Relaxed structures: amorphous SiO2/HfO2 with an oxide layer of 50% C and 50% Ga

Each slab has the added oxide between SiO2 below and HfO2 above. Learned potentials melted, quenched and relaxed it. DFT then relaxed only its middle, for up to 12 steps.

A slab (C4Ga4Hf24O110Si24), relaxed in r2SCAN:
166
Lattice="10.5 0 0 0 10.5 0 0 0 30" pbc="T T F"
O 2.502 4.258 5.315
O 5.231 5.897 5.537
O 10.445 3.09 5.734
Si 3.899 4.96 5.965
O 7.493 2.953 6.159
O 7.966 6.501 6.194
Si 1.437 3.488 6.328
O 4.702 3.563 6.292
Si 9.06 3.06 6.674
Si 6.396 6.218 6.681
O 0.376 6.528 6.707
O 3.147 6.063 6.937
O 2.119 2.193 6.992
Si 6.14 3.351 7.041
Si 9.309 6.097 7.077
O 9.16 4.525 7.318
O 5.918 7.503 7.537
O 6.425 4.864 7.618
Si 1.668 5.991 7.628
O 9.197 1.808 7.707
O 1.319 4.409 7.688
O 5.834 2.175 8.111
O 5.696 10.062 8.275
O 3.481 0.656 8.357
Si 2.323 1.757 8.545
O 9.209 6.753 8.525
Si 6.169 8.598 8.697
Si 5.029 0.92 8.775
O 7.749 8.847 8.888
O 0.892 1.212 9.066
O 1.892 6.64 9.107
Si 9.854 1.72 9.19
Si 8.707 7.789 9.642
O 2.946 2.758 9.714
O 9.866 3.245 9.697
O 5.459 8.172 10.07
O 9.113 0.696 10.177
O 9.921 8.656 10.273
O 4.972 1.206 10.383
Si 1.57 6.317 10.682
O 0.118 5.568 10.771
O 7.763 7.095 10.8
Si 3.889 2.271 10.979
Si 9.982 4.088 11.048
Si 9.716 10.028 11.14
Si 6.233 7.46 11.297
O 1.737 7.757 11.392
O 5.346 6.128 11.539
O 4.779 3.485 11.598
O 8.445 4.318 11.55
O 2.464 5.338 11.674
O 0.603 0.106 11.755
O 2.915 1.537 12.082
O 0.233 3.174 12.131
O 8.625 9.682 12.248
Si 5.195 4.806 12.445
O 6.316 8.478 12.552
Si 1.84 0.49 12.72
Si 1.772 8.143 12.971
Si 8.101 4.45 13.102
O 2.504 9.584 13.162
O 6.567 4.815 13.3
Si 2.627 5.423 13.321
Si 7.581 9.145 13.365
O 0.269 8.178 13.513
O 4.121 4.918 13.64
O 8.027 2.925 13.789
O 2.568 6.979 13.766
Ga 0.676 3.063 13.852
O 9.188 5.293 13.908
O 1.248 1.234 14.099
O 1.611 4.545 14.203
Ga 9.617 7.027 14.235
O 8.106 7.961 14.336
O 7.319 10.42 14.296
C 8.537 2.55 14.913
O 9.791 2.621 15.082
O 4.722 2.564 15.533
O 7.795 2.088 15.826
O 5.565 7.392 15.846
Ga 7.924 0.164 15.973
Ga 0.927 0.833 16.02
O 10.335 7.044 16.024
C 5.315 3.336 16.13
C 6.566 6.891 16.146
O 1.422 2.587 16.39
O 7.523 6.321 16.525
O 10.478 4.867 16.581
O 9.748 0.11 16.683
O 5.923 4.146 16.741
O 2.323 10.41 16.711
C 10.444 6.173 16.888
O 6.586 10.042 16.989
Si 1.275 3.939 17.139
O 2.583 4.862 17.294
O 10.476 6.427 18.146
Hf 2.716 10.303 18.571
O 4.565 0.824 18.713
O 0.944 1.079 18.672
O 7.973 0.857 18.812
O 8.099 3.527 18.833
O 0.886 3.819 18.804
O 4.345 8.837 18.768
O 8.206 8.835 18.825
Hf 6.237 10.096 18.84
Hf 9.766 10.313 18.833
O 4.575 3.429 18.897
O 0.999 9.024 18.858
Hf 6.32 4.532 19.014
Hf 3.119 4.833 19.202
Hf 9.537 4.921 19.364
O 4.888 5.947 19.423
O 7.69 5.972 19.451
O 2.497 6.509 20.058
Hf 1.017 2.22 20.332
Hf 4.312 7.709 20.337
O 2.712 1.085 20.449
Hf 4.509 2.02 20.375
Hf 8.003 2.103 20.385
Hf 8.158 7.702 20.391
Hf 0.976 7.799 20.401
O 9.791 1.108 20.541
O 6.259 1 20.631
O 9.905 6.43 20.605
O 6.238 8.561 20.702
O 2.721 3.644 20.808
O 6.32 3.638 20.803
O 9.77 3.64 20.874
O 2.723 8.88 20.92
O 9.765 8.975 20.87
O 1.004 2.462 22.515
O 4.501 2.462 22.515
O 8.003 2.465 22.514
O 1.005 7.712 22.517
O 4.502 7.712 22.518
O 8.006 7.713 22.517
O 1.009 4.989 22.712
O 4.508 4.989 22.711
O 8.008 4.991 22.709
O 1.007 10.238 22.711
O 4.507 10.238 22.711
O 8.008 10.239 22.708
Hf 2.757 3.874 23.001
Hf 6.258 3.875 22.999
Hf 9.758 3.876 22.999
Hf 2.757 9.124 23.003
Hf 6.257 9.126 23
Hf 9.757 9.126 23.001
Hf 1.008 1.211 24.099
Hf 4.508 1.211 24.099
Hf 8.008 1.212 24.098
Hf 1.01 6.46 24.101
Hf 4.51 6.459 24.101
Hf 8.009 6.46 24.101
O 2.758 0.063 24.525
O 6.259 0.064 24.524
O 9.757 0.063 24.525
O 2.754 2.504 24.474
O 6.255 2.505 24.47
O 9.755 2.505 24.47
O 2.76 5.312 24.526
O 6.26 5.314 24.525
O 9.759 5.314 24.525
O 2.754 7.754 24.476
O 6.255 7.755 24.473
O 9.757 7.755 24.474

A slab (C4Ga4Hf24O110Si24), relaxed in r2SCAN:
166
Lattice="10.5 0 0 0 10.5 0 0 0 29" pbc="T T F"
O 4.016 4.548 5.07
O 9.2 5.596 5.142
O 1.372 5.433 5.189
O 3.246 7.139 5.249
O 5.059 8.904 5.151
O 6.581 5.103 5.276
O 7.426 7.683 5.315
O 5.934 2.507 5.434
O 7.062 10.428 5.388
O 8.515 2.015 5.537
O 2.529 9.743 5.528
O 0.161 3.307 5.71
Si 5.436 4.038 5.741
Si 2.9 5.617 5.657
Si 7.759 6.128 5.724
O 0.315 0.647 5.84
Si 3.629 8.592 5.821
Si 6.535 8.962 5.817
Si 0.003 4.905 5.863
Si 7.073 1.446 5.967
Si 9.963 1.967 6.239
Si 1.467 10.311 6.613
O 2.956 5.472 7.283
O 7.894 6.068 7.335
O 0.84 8.974 7.331
O 5.168 4.098 7.356
O 10.377 5.223 7.462
O 3.792 8.636 7.457
O 6.391 8.9 7.456
O 7.075 1.338 7.586
O 2.117 0.875 7.686
O 5.305 6.587 7.816
O 9.82 1.981 7.86
Si 4.356 5.309 8.081
O 4.625 1.343 8.165
Si 5.158 8.145 8.198
Si 9.157 5.873 8.315
Si 6.079 1.524 8.811
O 9.612 7.4 8.768
Si 10.483 8.794 8.755
Si 3.194 1.088 8.893
O 9.6 10.179 9.086
Si 9.697 1.338 9.33
O 6.341 3.035 9.301
O 8.639 4.833 9.453
O 4.356 5.127 9.679
O 5.171 8.279 9.767
O 3.109 10.276 9.842
O 3.169 2.35 9.937
O 1.077 8.584 9.929
O 6.283 0.49 10.042
Si 7.636 3.672 10.022
O 8.592 2.307 10.14
O 0.519 1.517 10.256
Si 2.196 9.336 10.811
O 6.736 4.525 11.133
Si 5.144 5.012 11.11
Si 4.798 8.074 11.322
Si 3.548 2.458 11.534
O 3.2 8.278 11.506
Si 5.954 0.36 11.636
O 5.162 6.534 11.75
Si 0.872 1.239 11.829
O 4.661 1.317 11.934
O 4.221 3.905 11.888
O 1.443 10.225 11.933
O 9.854 6.353 12.012
O 5.63 9.297 12.027
O 2.1 2.229 12.273
O 7.278 0.839 12.452
O 9.997 1.349 12.667
C 8.948 6.104 12.677
Si 8.513 1.431 13.346
O 8.014 5.843 13.344
O 8.226 2.982 13.722
O 9.334 8.601 13.723
O 3.676 9.78 14.57
O 8.569 0.552 14.714
O 3.848 1.998 14.914
C 9.452 8.807 14.85
O 2.007 8.272 14.962
Hf 8.438 4.27 15.189
O 9.992 5.524 15.164
C 2.884 9.027 15.273
C 3.523 2.715 15.879
O 2.791 3.725 15.988
O 9.589 8.896 16.014
Hf 4.726 0.281 16.13
O 6.808 4.485 16.217
Ga 8.162 1.212 16.309
O 6.229 9.57 16.28
O 9.198 2.835 16.398
O 6.384 1.71 16.464
O 3.254 9.254 16.6
Ga 0.038 6.128 16.71
O 4.017 2.291 17.107
Hf 6.093 3.341 17.657
O 9.01 5.46 17.728
O 0.598 7.505 17.716
O 8.368 0.202 17.907
O 1.11 5 17.917
O 1.069 2.429 18.001
O 4.548 4.655 18.131
Hf 2.705 3.675 18.243
Hf 6.427 9.187 18.212
O 1.158 10.048 18.23
O 4.577 10.382 18.227
Hf 9.871 3.568 18.297
O 8.047 7.969 18.406
Hf 9.858 9.013 18.466
Ga 2.887 9.19 18.47
O 7.889 3.12 18.601
O 5.348 7.636 18.591
O 2.834 7.498 19.277
O 5.924 2.073 19.401
Hf 4.596 6.13 19.518
Hf 8.333 6.256 19.493
Hf 1.142 6.407 19.529
Hf 1.119 1.081 19.567
O 2.946 2.236 19.645
Hf 7.935 1.319 19.66
Ga 4.417 1.061 19.765
O 9.849 2.193 19.796
O 6.489 5.376 19.937
O 9.981 7.549 19.937
O 9.932 4.947 20.018
O 2.763 5.003 19.968
O 6.642 10.148 20.022
O 2.886 10.242 20.09
O 9.852 10.235 20.062
O 1.153 0.922 21.687
O 4.656 0.921 21.685
O 8.153 0.922 21.69
O 1.155 6.17 21.676
O 4.657 6.171 21.675
O 8.155 6.17 21.674
O 1.155 3.641 21.874
O 4.652 3.643 21.875
O 8.153 3.643 21.876
O 1.155 8.896 21.879
O 4.653 8.895 21.879
O 8.154 8.895 21.88
Hf 2.904 4.756 22.159
Hf 6.403 4.757 22.157
Hf 9.904 4.756 22.157
Hf 2.905 10.008 22.169
Hf 6.404 10.009 22.17
Hf 9.904 10.01 22.172
Hf 1.154 2.173 23.269
Hf 4.653 2.171 23.268
Hf 8.152 2.175 23.271
Hf 1.154 7.418 23.262
Hf 4.653 7.418 23.262
Hf 8.153 7.417 23.262
O 2.908 0.874 23.643
O 6.402 0.876 23.646
O 9.905 0.876 23.646
O 2.905 6.122 23.632
O 6.406 6.123 23.632
O 9.904 6.122 23.631
O 2.902 3.316 23.69
O 6.402 3.318 23.687
O 9.904 3.318 23.686
O 2.902 8.562 23.691
O 6.402 8.563 23.69
O 9.904 8.562 23.691

A slab (C4Ga4Hf24O110Si24), relaxed in r2SCAN:
166
Lattice="10.5 0 0 0 10.5 0 0 0 30" pbc="T T F"
O 6.726 3.791 5.42
O 4.233 2.712 5.49
O 1.91 1.123 5.88
O 9.252 4.657 5.917
Si 5.255 3.833 6.106
O 4.84 5.424 6.084
O 0.233 6.815 6.234
O 0.331 9.541 6.255
Si 3.357 1.663 6.407
Si 7.985 3.82 6.448
O 4.16 0.255 6.634
O 8.543 8.26 6.709
O 8.288 2.269 6.767
Si 10.364 5.351 6.872
Si 10.164 8.204 6.869
Si 1.011 0.326 6.981
O 1.026 4.237 7.015
O 6.202 9.382 7.108
O 4.175 7.852 7.24
Si 4.406 6.244 7.45
Si 4.647 9.438 7.487
O 10.489 1.35 7.687
O 2.946 2.609 7.688
O 5.408 3.419 7.702
O 7.623 4.59 7.839
O 3.037 5.492 7.841
Si 7.622 9.087 7.762
Si 8.918 1.454 8.005
Si 2.288 4.052 8.016
O 8.337 10.475 8.099
O 1.908 10.267 8.206
O 9.9 5.67 8.404
O 10.433 8.205 8.483
Si 6.268 4.406 8.692
O 5.475 5.844 8.659
O 4.267 9.809 9.029
O 7.386 8.302 9.147
O 8.599 2.178 9.403
Si 10.288 6.881 9.41
O 1.859 3.971 9.578
Si 2.757 10.096 9.574
O 1.244 6.541 9.944
O 6.588 3.769 10.127
O 2.607 0.904 10.533
O 9.156 6.995 10.539
Si 7.624 2.622 10.611
Si 1.911 5.226 10.573
Si 8.175 8.284 10.592
O 2.367 8.869 10.593
O 9.182 9.511 11.014
O 3.398 5.634 11.153
O 6.819 1.375 11.369
O 7.161 8.191 11.804
O 4.632 8.379 11.799
O 8.428 2.965 12.014
Si 2.102 0.844 12.09
O 1.271 5.086 12.078
Si 3.07 8.64 12.055
O 0.562 0.361 12.176
Si 9.744 10.005 12.457
O 2.322 2.291 12.745
Si 2.674 5.769 12.653
Si 7.703 1.67 12.75
Si 5.915 8.498 12.751
O 2.92 10.102 12.825
O 2.531 7.377 12.941
O 8.683 0.479 13.163
O 5.876 9.957 13.531
O 9.901 8.759 13.554
O 3.301 4.742 13.703
Si 2.83 3.192 14.036
O 5.994 7.549 14.042
O 6.858 1.901 14.118
Ga 5.186 1.025 14.306
O 0.295 6.046 14.494
O 4.128 2.409 14.562
O 7.471 4.595 14.937
C 9.591 8.592 14.859
O 1.674 3.34 15.131
O 8.621 7.854 15.197
C 10.484 5.432 15.42
Hf 5.909 8.816 15.566
O 9.473 1.928 15.712
O 4.769 0.02 15.8
Ga 7.798 1.428 15.813
O 4.059 7.804 15.804
O 10.257 9.18 15.762
C 6.857 4.894 15.865
O 7.536 10.111 16.058
O 10.145 4.833 16.363
O 1.754 0.734 16.495
Hf 0.665 2.341 16.498
C 3.073 8.073 16.529
O 1.977 7.474 16.573
O 6.237 5.244 16.786
O 6.618 2.148 16.925
Ga 3.445 0.509 17.003
O 6.606 8.067 17.29
Hf 8.6 8.849 17.333
O 3.144 9.086 17.391
O 9.847 7.417 18.157
Hf 1.151 8.737 18.216
O 0.648 3.086 18.308
O 9.969 10.1 18.261
O 3.913 1.54 18.426
Hf 6.098 1.647 18.713
O 4.697 6.722 18.892
O 5.35 10.164 18.927
O 5.55 3.628 19.003
Hf 5.993 8.333 19.247
Ga 5.974 5.36 19.267
O 1.769 7.365 19.45
O 7.913 8.945 19.36
O 1.982 10.062 19.403
O 7.791 1.143 19.514
O 7.391 6.42 19.606
Hf 9.322 6.891 20.043
Hf 9.274 0.052 20.125
O 2.485 4.746 20.128
Hf 3.588 0.204 20.209
Hf 0.838 3.368 20.193
Hf 3.986 3.377 20.34
Hf 3.279 6.692 20.421
O 2.486 2.058 20.521
O 10.195 5.17 20.628
O 10.249 1.705 20.744
O 4.408 8.603 20.712
O 5.053 1.664 20.764
O 10.038 8.646 20.75
O 4.873 5.222 20.854
O 1.247 3.439 22.395
O 6.497 3.442 22.394
O 1.245 6.93 22.396
O 6.496 6.932 22.396
O 1.243 10.43 22.392
O 6.493 10.435 22.391
O 3.97 3.432 22.595
O 9.218 3.433 22.589
O 3.967 6.93 22.596
O 9.217 6.932 22.592
O 3.965 10.428 22.589
O 9.216 10.434 22.583
Hf 5.079 1.68 22.877
Hf 10.331 1.683 22.875
Hf 5.084 5.182 22.883
Hf 10.334 5.183 22.879
Hf 5.079 8.68 22.879
Hf 10.33 8.682 22.875
Hf 2.495 3.429 23.982
Hf 7.745 3.431 23.979
Hf 2.494 6.927 23.984
Hf 7.745 6.932 23.982
Hf 2.492 10.426 23.98
Hf 7.744 10.432 23.975
O 1.197 1.684 24.349
O 6.448 1.686 24.348
O 6.449 8.687 24.35
O 3.637 1.674 24.402
O 8.889 1.68 24.4
O 1.2 5.182 24.357
O 3.643 5.178 24.408
O 6.451 5.185 24.358
O 8.893 5.181 24.402
O 1.197 8.679 24.352
O 3.638 8.679 24.407
O 8.89 8.685 24.401

A slab (C4Ga4Hf24O110Si24), relaxed in r2SCAN:
166
Lattice="10.5 0 0 0 10.5 0 0 0 30" pbc="T T F"
O 2.177 1.953 5.244
O 4.917 3.121 5.506
O 10.025 1.533 5.662
O 7.594 2.522 5.758
O 1.139 9.95 5.764
O 7.888 10.375 5.891
Si 1.027 1.058 6.022
Si 3.613 2.255 6.017
O 4.228 0.771 6.191
Si 8.544 1.323 6.307
Si 6.32 3.353 6.343
O 7.317 7.693 6.288
O 6.665 4.953 6.35
O 0.892 7.412 6.503
O 9.104 5.886 6.624
O 3.289 8.769 6.642
O 0.946 4.78 6.845
Si 1.653 8.799 6.811
Si 7.544 6.204 6.931
Si 7.343 9.203 6.891
Si 0.102 6.146 7.152
Si 4.272 9.977 7.16
O 3.107 3.1 7.317
O 5.803 9.532 7.283
O 1.308 1.248 7.628
O 6.145 2.661 7.821
Si 2.081 4.221 7.852
O 8.712 1.345 7.951
O 3.034 5.487 8.208
O 8.376 9.32 8.171
O 1.35 9.315 8.353
O 3.615 0.023 8.545
O 7.179 6.339 8.509
Si 2.012 0.276 8.739
O 10.498 6.438 8.732
Si 8.544 0.18 9.075
O 1.252 3.811 9.193
Si 5.747 3.309 9.286
O 5.14 4.881 9.308
Si 3.737 5.591 9.661
O 7.129 3.768 9.93
Si 7.414 5.372 9.883
O 7.252 0.551 9.959
O 1.856 1.064 10.094
O 9.003 5.063 10.181
Si 9.962 6.307 10.21
O 9.736 10.272 10.171
O 4.851 2.398 10.252
O 3.317 7.063 10.26
Si 1.544 4.253 10.709
O 3.109 4.595 10.802
O 0.907 5.853 10.975
O 9.198 7.475 10.977
O 1.204 8.608 11.041
O 6.876 6.314 11.083
Si 2.081 7.294 11.314
O 7.101 8.93 11.443
Si 6.999 0.038 11.505
Si 10.497 9.714 11.542
Si 1.713 1.579 11.616
O 1.087 3.097 11.688
O 5.433 0.363 11.823
Si 4.726 1.802 11.767
Si 7.731 7.517 11.803
O 0.71 0.523 12.236
O 3.194 1.653 12.223
O 8.015 0.762 12.47
O 5.518 2.776 12.826
O 2.412 6.87 12.78
O 9.764 9.107 12.821
O 4.943 8 13.036
O 7.703 7.241 13.381
O 9.967 6.086 13.81
O 9.306 3.213 13.886
Ga 8.454 1.667 13.981
Ga 1.279 6.275 14.068
C 4.565 8.224 14.098
C 5.617 2.518 14.162
O 6.717 2.132 14.617
Si 8.736 6.859 14.569
Ga 10.215 9.675 14.553
O 1.5 9.923 14.736
O 4.59 2.685 14.859
O 1.377 4.636 14.95
O 6.696 9.656 15.146
O 4.205 8.463 15.182
O 9.297 0.625 15.267
Hf 9.888 4.301 15.379
O 9.35 8.135 15.385
O 1.712 7.303 15.47
O 8.145 5.687 15.564
C 6.318 10.354 15.998
O 3.904 4.992 16.249
Hf 2.233 9.118 16.378
Ga 4.706 3.46 16.666
O 5.915 0.565 16.812
Hf 2.158 5.619 16.755
O 9.75 3.011 16.861
O 0.008 5.755 16.884
O 6.416 3.671 17.102
O 0.442 9.685 17.19
Hf 10.204 7.697 17.426
Hf 9.814 0.971 17.453
O 3.393 10.097 17.548
Hf 7.289 5.33 17.631
O 1.435 2.209 17.666
O 3.663 2.369 17.797
O 2.091 7.408 17.821
O 8.406 7.181 17.976
O 8.346 10.305 17.973
O 5.72 6.318 18.142
C 2.548 1.992 18.253
O 1.873 4.775 18.532
O 8.861 4.756 18.817
Hf 0.04 3.763 18.903
O 5.579 8.921 18.986
O 9.56 1.888 19.248
O 2.524 1.352 19.381
O 0.074 7.763 19.395
Hf 3.982 10.074 19.44
Hf 7.196 9.955 19.53
O 5.63 0.825 19.801
Hf 2.104 6.662 19.847
Hf 8.911 6.673 19.98
Hf 5.491 7.035 19.954
O 3.43 8.21 20.095
O 7.097 5.59 20.25
O 0.272 5.466 20.288
O 3.849 5.655 20.251
O 7.523 8.151 20.356
O 0.437 3.074 20.925
O 3.869 2.917 21.19
O 7.363 2.885 21.18
O 7.658 0.341 21.327
O 3.652 0.352 21.38
O 0.375 0.602 21.469
Hf 9.174 1.901 21.54
Hf 2.102 1.908 21.627
Hf 5.6 1.974 21.574
O 2.079 6.37 21.991
O 5.58 6.369 21.986
O 9.093 6.366 21.99
Hf 0.35 4.833 22.19
Hf 3.85 4.836 22.188
Hf 7.355 4.834 22.188
O 2.099 3.847 22.687
O 5.6 3.85 22.685
O 9.099 3.843 22.695
O 2.083 8.941 22.668
O 5.589 8.942 22.656
O 9.083 8.937 22.671
Hf 0.329 10.039 23.215
Hf 3.83 10.042 23.205
Hf 7.332 10.041 23.217
O 2.089 0.877 23.37
O 5.588 0.877 23.372
O 9.09 0.873 23.388
Hf 2.086 7.273 23.797
Hf 5.587 7.278 23.792
Hf 9.089 7.269 23.798
O 0.34 6.018 23.935
O 3.84 6.022 23.929
O 7.34 6.024 23.926
O 0.335 8.459 24.517
O 3.842 8.464 24.508
O 7.329 8.462 24.517

A slab (C4Ga4Hf24O110Si24), relaxed in r2SCAN:
166
Lattice="10.5 0 0 0 10.5 0 0 0 30" pbc="T T F"
O 7.251 0.693 5.498
O 0.292 7.362 5.529
O 4.544 0.043 5.582
O 9.718 9.804 5.614
O 3.735 7.748 5.723
O 1.915 9.595 5.654
O 0.119 4.393 5.947
O 5.562 2.706 5.972
Si 5.759 1.071 6.135
Si 0.486 8.895 6.098
Si 3.477 9.357 6.104
Si 8.717 0.44 6.23
O 9.642 1.796 6.229
O 4.323 5.068 6.229
Si 0.344 5.976 6.426
Si 3.5 6.407 6.685
Si 5.507 4.121 6.844
Si 10.071 3.192 6.941
O 1.92 6.02 6.903
O 6.832 5.11 6.976
O 9.479 6.137 7.355
O 5.866 0.78 7.731
O 8.721 3.647 7.706
O 0.529 8.757 7.733
O 3.595 9.379 7.732
O 8.28 10.356 7.702
Si 8.234 5.179 7.843
O 4.152 6.838 8.112
O 6.113 8.684 8.118
O 0.654 3.058 8.157
O 5.189 3.599 8.352
Si 6.819 10.139 8.385
Si 4.563 8.34 8.537
O 0.574 0.648 8.729
O 3.046 2.166 9.033
Si 0.458 9.596 9.105
Si 1.398 2.027 9.166
O 7.801 5.797 9.258
Si 4.457 2.82 9.589
O 0.277 5.655 9.934
O 6.98 10.258 9.915
O 1.588 8.84 10.01
O 4.232 8.726 10.081
O 9.608 9.58 10.057
O 5.536 1.822 10.345
C 1.159 5.706 10.699
Si 7.325 6.26 10.721
O 1.139 2.243 10.782
O 4.135 3.818 10.845
O 7.075 7.853 10.909
Si 2.891 9.143 10.924
Si 6.611 0.844 11.03
O 5.809 5.734 10.989
O 2.705 0.249 11.242
O 8.181 1.19 11.417
O 2.049 5.76 11.449
Si 9.186 10.341 11.447
Si 5.207 4.522 11.842
O 8.365 5.691 11.797
Si 1.449 1.077 11.899
O 0.088 0.247 12.114
O 6.033 10.249 12.107
Si 6.888 8.824 12.188
O 2.977 8.382 12.338
O 6.408 3.616 12.428
O 8.419 9.316 12.479
Ga 7.904 4.489 13.039
O 4.5 5.244 13.228
O 0.077 7.064 13.317
O 1.843 1.418 13.431
O 6.001 8.091 13.366
O 3.944 2.758 13.489
Ga 4.122 8.815 13.648
C 0.491 7.961 13.934
O 4.145 0.065 14.032
Si 3.299 1.417 14.147
O 9.007 3.739 14.241
Si 3.819 4.162 14.309
O 7.258 5.683 14.584
Ga 5.681 6.56 14.572
O 0.895 8.847 14.58
O 2.416 4.575 14.959
O 4.163 7.547 14.986
O 6.826 0.675 15.366
O 4.969 4.061 15.451
O 3.349 1.831 15.757
C 6.568 10.114 15.793
Hf 8.421 4.582 15.87
O 6.304 9.089 16.223
O 3.203 9.444 16.471
O 7.38 3.075 16.613
O 10.132 5.237 16.579
O 5.508 6.412 16.635
Hf 5.541 2.625 16.675
Hf 1.548 5.027 16.714
Ga 3.091 0.589 17.079
O 2.479 6.649 17.143
Hf 3.969 7.833 17.102
O 4.889 0.996 17.782
Si 5.872 5.587 17.978
O 7.493 5.592 18.032
O 1.743 3.796 18.225
O 5.314 4.007 18.162
O 1.836 0.688 18.322
O 4.844 8.93 18.822
O 8.369 0.249 19.19
O 8.598 3.491 19.189
O 4.967 6.286 19.159
O 1.135 8.577 19.252
C 0.608 7.418 19.432
O 1.241 6.366 19.468
O 9.734 7.381 19.547
Hf 4.971 0.479 19.758
Hf 8.409 5.389 19.876
Hf 1.416 0.027 20.037
O 3.74 2.043 20.014
Hf 1.343 3.748 20.133
O 7.279 7.314 20.125
Hf 8.611 1.927 20.24
Hf 8.482 9.023 20.172
O 0.286 1.937 20.27
O 6.372 1.927 20.257
Hf 4.955 3.564 20.266
Hf 5.397 7.854 20.366
O 3.291 10.062 20.74
O 3.197 4.513 20.761
O 6.705 4.728 20.762
O 10.182 4.739 20.767
O 6.495 9.682 20.75
O 10.123 9.914 20.853
O 1.457 3.313 22.384
O 4.957 3.311 22.382
O 8.454 3.314 22.385
O 1.459 8.564 22.381
O 4.956 8.56 22.383
O 8.454 8.563 22.38
O 1.457 0.59 22.577
O 4.956 0.587 22.577
O 8.456 0.59 22.576
O 1.456 5.839 22.575
O 4.956 5.836 22.577
O 8.456 5.838 22.576
Hf 3.205 4.722 22.865
Hf 6.705 4.722 22.868
Hf 10.205 4.724 22.868
Hf 3.206 9.973 22.868
Hf 6.706 9.973 22.867
Hf 10.206 9.976 22.864
Hf 1.458 2.059 23.968
Hf 4.957 2.058 23.966
Hf 8.456 2.058 23.967
Hf 1.457 7.309 23.964
Hf 4.957 7.306 23.966
Hf 8.456 7.309 23.964
O 3.207 3.35 24.339
O 6.704 3.349 24.34
O 10.206 3.352 24.341
O 3.205 8.599 24.34
O 6.707 8.6 24.339
O 10.205 8.602 24.333
O 3.206 0.909 24.395
O 6.707 0.909 24.393
O 10.206 0.91 24.392
O 3.205 6.158 24.39
O 6.706 6.159 24.393
O 10.206 6.161 24.392
